Relaxed surfaces of Y2TeO6 (P321)

Miller indices refer to the conventional cell with roughly a = 9.1 Å, c = 5.2 Å. A slab's termination, or an adsorbate's site, needn't be the most stable one. Unless it was free, the lattice is the bulk crystal's, which may come from another functional.

A (11-21) slab (54 O, 9 Te and 18 Y atoms), relaxed in r2SCAN with the first 29 atoms held:
81
Lattice="10.443 0 0 -1.3538 10.3549 0 0 0 25.1766" pbc="T T F"
O 1.662 7.427 10.7
O 5.698 4.122 11.063
O 6.786 6.817 11.25
O 0.542 3.451 11.541
Te 5.157 5.875 11.627
O 7.249 1.249 11.733
O -0.715 8.382 11.675
O 3.241 10.17 11.674
Y 2.763 3.147 11.839
O 3.349 5.271 11.849
Y 0.149 0.17 12.431
Y 8.656 6.518 12.375
Y 5.341 9.428 12.375
O 2.239 0.96 12.468
O 4.436 7.424 12.503
O 8.608 4.272 12.631
Y 6.66 3.04 12.932
Y 2.151 6.998 12.932
O 4.472 2.261 13.024
O 0.299 5.76 13.101
O 7.371 9.311 13.223
Te 3.877 0.451 13.345
Te -0.073 3.882 13.322
O 5.88 5.243 13.289
O 9.863 2.039 13.605
O 1.799 9.059 13.719
O 1.74 3.572 13.895
O 5.594 0.01 14.114
O 8.277 7.06 14.476
O 2.705 1.125 7.652
O 4.023 3.733 7.692
O 8.539 0.476 8.189
O 0.612 2.528 8.287
O 0.637 7.12 8.323
Te 2.533 2.846 8.369
O 7.056 5.545 8.365
Y 0.246 0.28 8.515
O 3.527 8.583 8.481
Y 6.06 3.801 8.89
Y 2.745 6.704 8.878
O 8.745 8.428 9.049
Y 6.687 7.489 9.08
O 6.037 1.401 9.198
O 1.896 4.465 9.179
Y 2.83 10.321 9.375
O 8.14 2.898 9.59
Y -0.435 4.098 9.631
O 0.556 9.661 9.621
O 4.759 6.306 9.821
Te 7.793 0.978 9.851
Te -0.056 7.852 9.899
O 3.245 2.188 9.962
O 5.996 9.487 10.246
O 9.605 6.121 10.36
O 9.684 0.787 10.501
O -1.092 9.82 14.703
O 3.128 6.425 14.872
O 7.262 2.608 14.98
O 3.373 0.973 15.136
Te 7.725 8.847 15.092
O 9.868 4.175 15.177
Y 5.387 6.044 15.345
O 5.914 8.191 15.315
O 8.307 0.058 15.895
Y 9.57 1.908 15.86
Y 2.603 3.068 15.854
Y 0.698 9.757 15.926
O 4.879 3.819 16.078
Y 9.197 6.065 16.204
Y 4.666 9.977 16.17
O 0.686 7.328 16.345
O 1.199 1.557 16.519
O 7.098 5.079 16.482
Te 6.615 3.18 16.608
Te 2.516 6.797 16.601
O 8.495 8.191 16.69
O 2.749 8.762 16.665
O 1.951 5.042 16.967
O 5.849 1.572 17.202
O 4.228 6.636 17.287
O 8.252 2.9 17.461

A (30-32) slab (108 O, 18 Te and 36 Y atoms), relaxed in r2SCAN with the first 62 atoms held:
162
Lattice="9.0625 0 0 0 22.1072 0 0 0 27.2876" pbc="T T F"
O 5.876 3.423 11.334
O 3.275 10.91 11.277
O 3.136 3.36 11.397
O 5.99 10.661 11.524
O 1.458 13.182 12.079
O 7.667 20.483 12.207
O 7.806 12.933 12.326
O 1.344 20.42 12.269
Y 7.789 3.915 12.434
O 4.329 5.5 12.389
O 7.605 6.11 12.37
O 4.582 12.909 12.409
Y 6.263 0.212 12.452
O 1.25 5.855 12.622
Te 4.531 3.611 12.71
Te 0 7.308 12.723
Y 5.598 7.308 12.723
Te 4.531 11.005 12.735
Y 7.078 18.362 12.723
O 4.738 20.528 12.687
O 1.25 8.761 12.823
O 4.738 16.196 12.758
O 4.582 1.707 13.036
Y 7.789 10.701 13.012
Y 6.263 14.405 12.993
O 7.806 1.683 13.12
O 7.605 8.507 13.076
O 4.329 9.116 13.056
O 7.667 16.241 13.239
O 1.344 16.303 13.177
O 1.458 1.434 13.366
O 5.99 3.955 13.921
O 3.136 11.256 14.049
O 5.876 11.194 14.111
O 3.275 3.707 14.168
O 8.86 18.381 14.232
O 3.074 18.99 14.212
O 0.051 3.683 14.251
Y 1.732 13.092 14.295
Y 3.258 16.796 14.276
O 0.207 11.301 14.529
O 5.781 18.736 14.464
Te 0 1.779 14.578
O 0.207 6.969 14.6
Y 2.547 9.135 14.565
Te 0 16.492 14.552
Y 1.067 20.189 14.565
Te 4.531 20.189 14.565
O 5.781 21.642 14.666
Y 1.732 5.178 14.835
Y 3.258 1.475 14.854
O 0.051 14.587 14.878
O 3.074 21.387 14.918
O 8.86 21.997 14.898
O 5.876 7.077 15.019
O 3.275 14.564 14.962
O 3.136 7.014 15.081
O 5.99 14.315 15.208
O 1.458 16.836 15.764
O 7.667 2.03 15.891
O 1.344 1.967 15.953
O 7.806 16.587 16.01
O 6.091 0.013 7.7
O 5.881 6.931 7.906
O 7.444 2.614 8.435
O 7.499 16.503 8.622
O 4.412 1.934 8.681
O 4.49 9.253 8.717
Y 8.025 0.34 8.754
O 1.17 4.852 8.804
O 0.824 1.953 8.855
O 7.77 9.343 8.896
Te 4.864 0.157 9.108
Te 8.947 3.57 9.144
Te 4.586 7.451 9.138
O 5.15 12.784 9.058
Y 6.849 14.497 9.104
O 4.676 16.91 9.056
Y 6.563 18.249 9.058
Y 5.534 3.751 9.204
Y 7.736 7.363 9.237
O 4.685 20.386 9.225
O 4.172 5.525 9.31
Y 6.243 10.837 9.346
O 7.854 20.245 9.37
O 7.596 4.877 9.516
O 7.784 12.488 9.535
O 1.483 12.321 9.626
O 1.488 19.928 9.734
O 2.929 7.593 10.102
O 6.288 0.547 10.279
Y 3.442 13.088 10.389
O 8.884 14.647 10.388
O 3.471 0.169 10.455
O 5.848 7.523 10.521
O 0.085 0.059 10.628
O 2.977 15.279 10.597
Y 2.372 5.442 10.749
Y 1.643 9.595 10.655
O 0.263 7.569 10.815
Te 0.084 12.782 10.843
O 5.732 15.081 10.821
Te 4.426 16.518 10.865
Te 0.032 20.222 10.869
O 0.305 3.34 10.973
Y 0.998 16.414 11.019
Y 3.299 19.885 10.993
Y 1.777 1.454 11.127
O 5.654 18.066 11.08
O 8.721 18.298 11.071
O 0.039 10.874 11.291
O 2.957 17.712 11.262
O 7.488 9.785 16.026
O 4.57 16.623 15.997
Y 6.308 3.936 16.161
O 4.189 9.199 16.216
O 1.122 9.431 16.208
O 4.837 2.05 16.315
Y 7.83 7.612 16.294
Y 5.53 11.083 16.269
Te 4.563 7.275 16.419
Te 8.958 10.979 16.423
Te 4.615 14.715 16.444
O 1.201 12.416 16.467
O 4.794 19.928 16.473
Y 6.903 22.055 16.539
Y 6.174 17.902 16.633
O 4.616 5.33 16.66
O 7.508 12.218 16.691
O 8.003 5.221 16.832
O 1.316 19.974 16.767
O 4.353 12.85 16.9
Y 7.973 14.409 16.899
O 1.757 4.842 17.009
O 7.461 19.904 17.185
O 6.019 7.568 17.553
O 6.015 15.176 17.662
O 3.065 0.513 17.772
O 3.253 15.009 17.753
O 3.323 7.252 17.918
Y 1.711 16.66 17.942
O 8.703 21.972 17.978
Y 1.002 1.639 18.084
Te 4.415 1.82 18.143
O 0.154 7.111 18.063
Te 0.055 20.046 18.15
Y 3.205 20.134 18.051
Te 0.333 5.233 18.18
Y 2.032 9.248 18.23
O 0.145 10.587 18.231
Y 2.318 13 18.183
O 0.619 14.713 18.23
O 5.355 3.437 18.433
O 3.238 18.154 18.392
O 5.701 0.538 18.484
Y 3.494 5.05 18.534
O 8.943 3.456 18.607
O 9.021 18.244 18.57
O 2.968 10.994 18.665
O 2.913 2.775 18.853
O 1.35 20.566 19.381
O 1.56 5.377 19.587

A (11-21) slab (54 O, 9 Te and 18 Y atoms), relaxed in r2SCAN with the first 29 atoms held:
81
Lattice="10.443 0 0 -1.3538 10.3549 0 0 0 25.3207" pbc="T T F"
O 1.74 3.572 10.844
O 5.594 0.01 11.063
O 8.277 7.06 11.426
O -1.079 9.755 11.612
O 3.121 6.389 11.904
O 3.217 0.965 12.037
O 7.173 2.753 12.037
Te 7.735 8.813 11.99
O 9.827 4.187 12.095
Y 5.341 6.085 12.202
O 5.927 8.209 12.212
Y 9.273 2.011 12.737
Y 0.792 9.456 12.737
Y 2.728 3.108 12.794
O 4.817 3.898 12.831
O 8.369 0.006 12.866
O 0.743 7.21 12.993
Y 9.239 5.977 13.295
Y 4.729 9.935 13.295
O 7.051 5.199 13.387
O 2.877 8.697 13.464
O 0.86 1.893 13.586
Te 6.455 3.388 13.708
Te 2.505 6.82 13.685
O 8.459 8.18 13.652
O 1.998 4.976 13.968
O 5.732 1.642 14.082
O 4.319 6.51 14.258
O 8.173 2.948 14.476
O 5.405 4.051 7.972
O 6.722 6.61 8.141
O 0.169 7.687 8.466
O 0.584 3.259 8.571
O -0.856 8.719 8.58
O 3.237 5.372 8.669
Te 5.162 5.748 8.713
O 3.213 10.044 8.691
O 7.571 1.142 8.884
Y 2.768 3.168 8.878
Y 8.779 6.694 9.24
Y 5.326 9.632 9.264
O 2.187 0.965 9.433
O 4.474 7.412 9.376
Y 0.014 0.317 9.464
O 8.6 4.353 9.574
Y 6.759 2.887 9.74
Y 2.095 7.093 9.804
O 4.466 2.219 9.938
O 0.327 5.731 10.02
Te -0.098 3.887 10.232
O 7.365 9.247 10.17
Te 3.858 0.412 10.264
O 5.76 5.084 10.341
O 9.819 2.069 10.634
O 1.765 9.042 10.746
O 0.469 10.067 14.801
O 2.772 2.573 15.072
O 5.713 9.359 15.226
Te 1.213 1.444 15.454
O 5.865 3.898 15.469
O -0.588 5.592 15.562
O 2.031 7.044 15.566
O 9.891 0.722 15.66
Y 8.038 8.911 15.768
Y 1.746 4.709 16.06
Y 5.135 5.997 16.225
Y 4.588 2.293 16.294
O 0.398 2.974 16.295
O 7.361 6.727 16.41
Y 8.542 2.408 16.53
Y 1.301 9.006 16.499
O 3.272 10.223 16.657
O -0.661 8.163 16.807
O 3.726 4.484 16.923
Te 5.092 9.714 16.946
O 2.117 0.877 17.008
O 6.612 1.326 17.056
Te 8.966 6.037 17.173
O 4.558 7.963 17.365
O 8.256 4.284 17.47
O 6.814 9.622 17.636

A (10-11) slab (54 O, 9 Te and 18 Y atoms), relaxed in r2SCAN with the first 32 atoms held:
81
Lattice="9.0625 0 0 4.5312 9.4087 0 0 0 28.3343" pbc="T T F"
O 3.136 6.474 11.846
Y 2.547 4.293 11.936
O 5.876 6.4 11.894
O 3.136 2.112 12.027
O 5.876 2.185 11.979
O 9.269 6.424 12.326
Y 10.795 8.226 12.446
Y 7.789 2.453 13.153
O 4.582 0.17 13.311
O 7.806 0.13 13.389
Te 4.531 2.101 13.364
O 4.329 4.016 13.42
O 7.605 4.618 13.52
O 5.99 9.246 13.582
O 10.313 4.319 13.718
Y 5.598 5.724 14.101
Te 9.062 5.724 14.101
O 10.313 7.129 14.484
O 5.99 2.201 14.62
O 7.605 6.83 14.681
O 3.275 1.909 14.813
O 4.329 7.432 14.782
Te 4.531 9.347 14.837
O 9.113 1.87 14.89
Y 7.789 8.995 15.049
Y 1.732 3.221 15.755
O 9.269 5.024 15.876
O 5.876 9.262 16.223
O 12.198 9.336 16.174
O 5.876 5.047 16.307
Y 11.609 7.155 16.265
O 3.136 4.974 16.356
O 10.522 8.743 7.745
O 9.293 3.794 7.918
Y 10.584 5.54 8.4
Y 12.541 9.165 8.887
O 4.402 1.28 8.952
O 7.416 1.871 9.028
O 12.305 6.784 9.039
O 9.084 6.94 8.994
O 0.869 1.254 9.174
Te 9.302 8.883 9.164
O 5.964 6.456 9.299
Te 9.001 2.883 9.554
Y 5.612 2.875 9.954
O 10.339 4.269 10.12
O 7.598 4.048 10.232
O 4.256 4.579 10.346
O 7.885 8.648 10.408
O 10.725 8.978 10.368
Te 4.537 6.505 10.495
O 4.558 8.445 10.628
Y 7.716 6.205 10.701
Y 1.645 0.462 11.415
O 9.212 2.225 11.399
O 9.184 9.324 16.73
Y 6.27 1.717 16.847
O 4.584 3.038 17.579
Te 4.564 4.975 17.692
Y 7.809 5.245 17.67
O 4.251 6.89 17.682
O 7.838 2.936 17.816
O 1.469 2.657 17.883
O 10.284 7.225 18.004
O 7.623 7.446 18.002
Y 5.577 8.47 18.409
Te 9.033 8.63 18.544
O 5.72 0.731 18.845
O 5.97 5.204 18.888
O 3.005 0.269 19.093
O 8.959 0.755 19.078
O 3.296 4.731 19.125
Y 3.21 2.45 19.256
Te 9.104 2.731 19.309
O 9.205 4.671 19.316
Y 10.991 6.285 19.894
O 9.559 8.083 20.285
Y 7.197 0.294 20.408
O 12.452 7.756 20.357
O 1.493 2.632 20.515
O 7.763 2.433 20.59

A (01-11) slab (54 O, 9 Te and 18 Y atoms), relaxed in r2SCAN with the first 29 atoms held:
81
Lattice="9.0625 0 0 -4.5312 9.4087 0 0 0 28.1023" pbc="T T F"
Y 7.33 0.359 11.795
O 4.733 2.82 11.979
Y 6.516 4.293 12.305
O 4.733 5.766 12.631
Y -1.732 8.226 12.815
O -1.25 5.922 13.026
O 3.073 1.005 13.179
O 1.457 5.623 13.224
O -0.051 0.626 13.378
O 5.787 0.713 13.372
Y 1.273 2.453 13.521
Te 4.531 2.12 13.763
O 3.187 3.429 14.227
O 5.927 3.355 14.276
O -0.207 3.816 14.418
Te 0 5.724 14.469
Y 3.464 5.724 14.469
O -0.207 7.631 14.52
O 3.187 8.019 14.711
O -3.136 8.092 14.662
Te 4.531 9.327 15.176
Y 1.273 8.995 15.417
O 1.256 1.326 15.567
O 4.48 1.413 15.56
O 1.457 5.825 15.714
O 7.604 1.034 15.76
O -1.25 5.526 15.912
Y 7.33 3.221 16.124
O 4.733 5.682 16.307
O 4.862 0.163 7.809
O -1.119 3.179 8.353
Y 6.378 1.586 8.501
Y -2.151 5.174 8.726
O -1.561 7.523 8.697
O 5.252 3.351 8.801
O 1.551 2.716 8.85
O 4.677 7.089 9.085
O 1.176 7.225 9.09
Y -3.235 8.966 9.271
Te -0.042 8.592 9.385
O -0.426 0.949 9.691
O 3.145 0.519 9.906
Te 0.018 2.867 9.908
Y 3.483 2.89 10.041
O -0.343 4.757 10.115
O 5.81 0.421 10.223
O 3.223 5.137 10.47
O 6.041 5.457 10.576
Te 4.47 6.536 10.882
Y 1.211 6.099 10.96
O -0.248 7.838 11.205
O 7.657 2.628 11.259
O -3.427 8.068 11.326
O 1.291 2.903 11.376
O 2.989 7.582 11.463
Y -2.48 7.204 16.559
O 4.725 8.648 16.981
Y 2.828 1.704 17.108
O -1.324 8.855 17.464
O -0.025 3.556 17.625
O 3.133 3.885 17.63
O 1.399 8.667 17.582
O 5.861 3.491 17.738
Y 1.457 5.4 17.836
Te 4.644 4.978 18.133
O -2.912 6.147 18.531
O 3.36 6.389 18.591
O -0.049 6.799 18.557
Y 3.278 8.676 18.638
O 4.156 1.201 18.904
Te -0.077 8.716 18.942
O 7.798 1.508 19.003
O 1.441 1.828 19.389
Te -0.011 2.918 19.391
Y 5.785 2.355 19.712
O 4.759 4.298 19.897
O 0.685 4.63 19.873
Y -1.343 5.923 20.033
O 1.437 9.081 20.052
O -1.227 8.122 20.32
O -1.48 3.569 20.473
